Relaxed surfaces of Sm4PdCu3 (Pmm2)

Miller indices refer to the conventional cell with roughly a = 3.9 Å, b = 4.5 Å, c = 10.6 Å. A slab's termination, or an adsorbate's site, needn't be the most stable one. Unless it was free, the lattice is the bulk crystal's, which may come from another functional.

A (001) slab (3 Cu, 1 Pd and 4 Sm atoms), relaxed in RPBE with the first 4 atoms held:
8
Lattice="3.8939 0 0 0 4.6052 0 0 0 23.8188" pbc="T T F"
Sm 0 0 6.584
Cu 1.947 2.303 7.271
Cu 1.947 0 8.713
Sm 0 2.303 9.472
Sm 1.947 0 11.87
Cu 0 2.303 12.547
Pd 0 0 14.115
Sm 1.947 2.303 14.769

A (001) slab with CO added as an adsorbate (1 C, 6 Cu, 1 O, 2 Pd and 8 Sm atoms), relaxed in RPBE with the first 8 atoms held:
18
Lattice="3.8939 4.6052 0 -3.8939 4.6052 0 0 0 23.8188" pbc="T T F"
Sm -1.947 2.303 6.564
Sm 1.947 2.303 6.564
Pd 0 0 7.222
Pd 0 4.605 7.222
Cu 0 2.303 8.78
Cu 0 6.908 8.78
Sm -1.947 4.605 9.472
Sm 1.947 4.605 9.472
Sm 0 2.304 11.796
Sm 0 6.897 11.948
Cu -1.93 4.595 12.632
Cu 1.93 4.595 12.632
Cu -1.698 2.297 14.156
Cu 1.698 2.297 14.156
Sm 0 9.182 14.81
Sm 0 4.761 14.868
C 0 2.17 15.724
O 0 3.158 16.532

A (001) slab with CO added as an adsorbate (1 C, 6 Cu, 1 O, 2 Pd and 8 Sm atoms), relaxed in RPBE with the first 8 atoms held:
18
Lattice="3.8939 4.6052 0 -3.8939 4.6052 0 0 0 23.8188" pbc="T T F"
Sm -1.947 2.303 6.564
Sm 1.947 2.303 6.564
Pd 0 0 7.222
Pd 0 4.605 7.222
Cu 0 2.303 8.78
Cu 0 6.908 8.78
Sm -1.947 4.605 9.472
Sm 1.947 4.605 9.472
Sm -0.058 2.29 11.822
Sm 0.001 6.909 11.885
Cu -1.952 4.617 12.712
Cu 1.844 4.651 12.686
Cu 1.839 2.408 13.927
Cu 1.804 6.877 14.098
Sm -0.059 0.179 14.958
Sm -0.066 4.298 15.143
C 1.19 2.354 15.836
O -2.304 5.822 16.353

A (001) slab with CO added as an adsorbate (1 C, 6 Cu, 1 O, 2 Pd and 8 Sm atoms), relaxed in RPBE with the first 8 atoms held:
18
Lattice="3.8939 4.6052 0 -3.8939 4.6052 0 0 0 23.8188" pbc="T T F"
Sm -1.947 2.303 6.564
Sm 1.947 2.303 6.564
Pd 0 0 7.222
Pd 0 4.605 7.222
Cu 0 2.303 8.78
Cu 0 6.908 8.78
Sm -1.947 4.605 9.472
Sm 1.947 4.605 9.472
Sm 0.007 2.303 11.871
Sm -0.007 6.908 11.871
Cu -1.947 4.631 12.69
Cu 1.947 4.58 12.69
Cu -1.947 2.303 14.066
Cu 1.947 2.303 14.173
Sm 0 0 14.819
Sm 0 4.605 14.819
C 1.947 2.303 16.021
O 1.947 2.303 17.221

A (001) slab (6 Cu, 2 Pd and 8 Sm atoms), relaxed in RPBE with the first 8 atoms held:
16
Lattice="3.8939 4.6052 0 -3.8939 4.6052 0 0 0 23.8188" pbc="T T F"
Sm -1.947 2.303 6.564
Sm 1.947 2.303 6.564
Pd 0 0 7.222
Pd 0 4.605 7.222
Cu 0 2.303 8.78
Cu 0 6.908 8.78
Sm -1.947 4.605 9.472
Sm 1.947 4.605 9.472
Sm -0.043 2.304 11.864
Sm -0.037 6.906 11.866
Cu -1.994 4.607 12.641
Cu 1.899 4.603 12.645
Cu 1.897 2.297 14.064
Cu 1.895 6.903 14.077
Sm -0.055 4.597 14.76
Sm 3.84 4.601 14.758
